Relaxed surfaces of NiPt3Ge4Te4 (R3)

Miller indices refer to the conventional cell with roughly a = 8.8 Å, c = 10.7 Å. A slab's termination, or an adsorbate's site, needn't be the most stable one. Unless it was free, the lattice is the bulk crystal's, which may come from another functional.

A (10-11) slab (8 Ge, 2 Ni, 6 Pt and 8 Te atoms), relaxed in r2SCAN+rVV10 with the first 12 atoms held:
24
Lattice="6.218 0 0 -0.0058 6.218 0 0 0 25.1517" pbc="T T F"
Ge 2.343 2.345 10.24
Te 0.731 5.453 10.154
Pt 3.182 0.08 10.912
Pt 0.077 3.017 11.078
Ge 5.468 0.737 11.804
Te 3.86 3.864 11.76
Te 2.256 0.733 13.348
Ge 0.731 3.906 13.365
Ni 6.129 6.135 14.033
Pt 3.011 3.179 14.193
Te 5.447 2.255 14.849
Ge 3.9 5.466 14.851
Te 2.141 0.99 7.039
Ge 0.826 4.332 7.476
Ni 6.11 0.132 7.979
Pt 2.962 3.331 8.066
Te 5.404 2.418 8.507
Ge 3.844 5.643 8.542
Te 0.764 5.6 16.46
Ge 2.389 2.518 16.554
Pt 3.204 0.201 17.031
Pt 0.084 3.232 17.183
Ge 5.335 1.107 17.664
Te 3.925 4.098 18.134

A (10-11) slab (8 Ge, 2 Ni, 6 Pt and 8 Te atoms), relaxed in r2SCAN+rVV10 with the first 12 atoms held:
24
Lattice="6.218 0 0 -0.0058 6.218 0 0 0 25.1745" pbc="T T F"
Te 2.262 0.739 10.324
Ge 0.737 3.912 10.34
Ni 6.135 6.141 11.009
Pt 3.016 3.185 11.169
Te 5.453 2.261 11.824
Ge 3.905 5.472 11.827
Te 0.731 5.453 13.348
Ge 2.343 2.345 13.434
Pt 3.182 0.08 14.106
Pt 0.077 3.017 14.272
Ge 5.468 0.737 14.997
Te 3.86 3.864 14.954
Te 0.833 5.167 7.072
Ge 2.228 1.907 7.514
Pt 3.223 6.026 8.012
Pt 0.126 2.835 8.172
Te 3.908 3.649 8.626
Ge 5.523 0.518 8.696
Ge 0.705 3.686 16.644
Te 2.239 0.502 16.698
Ni 6.11 5.97 17.056
Pt 3.003 2.901 17.276
Ge 4.132 5.004 17.64
Te 5.374 1.94 18.114

A (21-31) slab (16 Ge, 4 Ni, 12 Pt and 16 Te atoms), relaxed in r2SCAN+rVV10 with the first 20 atoms held:
48
Lattice="6.218 0 0 -0.0175 13.8987 0 0 0 24.7779" pbc="T T F"
Pt 3.011 8.447 10.346
Pt 0.083 1.346 10.415
Te 3.866 2.409 10.646
Te 2.256 5.881 10.685
Te 5.447 7.913 11.346
Te 0.725 11.45 11.281
Pt 3.171 12.544 11.581
Ni 6.135 5.457 11.663
Ge 0.737 3.165 12.062
Ge 5.456 13.531 12.084
Ge 3.905 5.225 12.694
Ge 2.337 8.709 12.748
Pt 3.016 2.886 13.128
Pt 0.071 9.684 13.197
Te 3.855 10.747 13.428
Te 2.262 0.32 13.467
Te 5.453 2.352 14.128
Te 0.731 5.889 14.062
Pt 3.177 6.983 14.362
Ni 6.123 13.795 14.445
Ge 3.319 2.338 7.214
Te 3.882 8.195 7.69
Te 2.034 11.463 7.722
Pt 2.999 0.042 7.781
Ge 2.205 6.168 7.782
Pt 6.2 7.03 7.953
Te 0.675 2.995 8.324
Te 5.544 13.493 8.292
Pt 3.165 4.169 8.809
Ni 6.082 11.103 9.006
Ge 5.459 5.127 9.318
Ge 0.767 8.931 9.385
Ge 3.814 10.855 9.79
Ge 2.331 0.349 10.067
Ge 5.458 7.987 14.768
Ge 0.645 11.401 14.987
Ge 3.964 13.357 15.355
Ge 2.341 3.223 15.539
Pt 2.979 11.137 15.833
Pt 0.057 4.183 15.966
Te 3.792 5.348 16.44
Te 2.334 8.604 16.486
Pt 3.117 1.286 16.812
Ni 6.135 8.327 16.92
Te 0.781 0.118 16.96
Ge 5.337 2.179 17.012
Te 5.277 10.656 17.137
Ge 0.121 6.131 17.451

A (11-20) slab (12 Ge, 3 Ni, 9 Pt and 12 Te atoms), relaxed in r2SCAN+rVV10 with the first 14 atoms held:
36
Lattice="6.218 0 0 -0.0116 8.7895 0 0 0 27.473" pbc="T T F"
Te 2.262 4.386 11.545
Te 5.453 6.523 11.529
Te 3.872 1.081 12.607
Ni 6.141 4.293 12.607
Ge 2.343 7.721 12.607
Pt 0.077 8.788 12.724
Ge 0.743 2.246 13.711
Ge 3.911 4.399 13.658
Te 0.737 5.463 14.746
Pt 3.182 6.595 14.685
Pt 3.022 2.318 14.811
Ge 5.468 7.691 14.85
Te 5.459 2.128 15.928
Te 2.256 8.78 15.944
Te 0.227 2.068 7.004
Te 3.732 5.502 7.877
Ni 6.095 0.027 8.449
Ge 2.128 3.444 8.443
Pt 6.131 4.468 8.45
Ge 0.661 6.7 9.279
Ge 3.953 8.782 9.284
Pt 3.174 2.171 10.293
Pt 2.981 6.717 10.323
Te 0.755 1.073 10.417
Ge 5.436 3.307 10.49
Ge 2.323 3.322 16.995
Te 3.903 5.477 16.957
Pt 0.086 4.422 17.127
Ni 6.113 8.684 17.074
Ge 0.756 6.682 18.127
Ge 3.853 8.709 18.083
Pt 3.074 2.092 18.971
Ge 5.29 3.138 18.999
Pt 2.979 6.585 19.042
Te 0.66 1.014 19.441
Te 3.389 4.391 20.524

A (01-12) slab (12 Ge, 3 Ni, 9 Pt and 12 Te atoms), relaxed in r2SCAN+rVV10 with the first 14 atoms held:
36
Lattice="6.218 0 0 0 8.7977 0 0 0 27.4315" pbc="T T F"
Te 3.86 4.399 11.525
Te 0.731 6.658 11.512
Te 5.447 1.078 12.573
Pt 3.177 6.72 12.645
Ge 0.731 3.295 12.69
Pt 3.011 2.195 12.762
Ge 5.462 6.554 13.74
Ge 2.337 0 13.77
Ni 6.129 4.399 14.737
Ge 3.9 3.348 14.843
Te 2.25 5.46 14.83
Pt 0.071 8.68 14.838
Te 3.855 0 15.919
Te 0.725 2.259 15.907
Te 2.738 0.015 6.939
Te 5.528 5.508 7.941
Pt 3.216 2.161 8.431
Pt 3.122 6.529 8.478
Ge 0.902 7.574 8.551
Ge 2.402 4.324 9.326
Ge 5.438 2.152 9.359
Ni 6.128 0.013 10.368
Pt 0.098 4.275 10.36
Te 2.198 1.068 10.502
Ge 3.92 7.756 10.458
Te 5.431 5.468 16.88
Pt 3.198 2.332 17.137
Pt 3.027 6.569 17.143
Ge 0.765 7.695 17.051
Ge 5.533 2.211 18.19
Ge 2.328 4.405 18.178
Ni 0.07 0.059 18.948
Ge 4.144 7.931 18.924
Pt 0.096 4.427 19.046
Te 2.331 1.051 19.485
Te 5.994 6.703 20.453
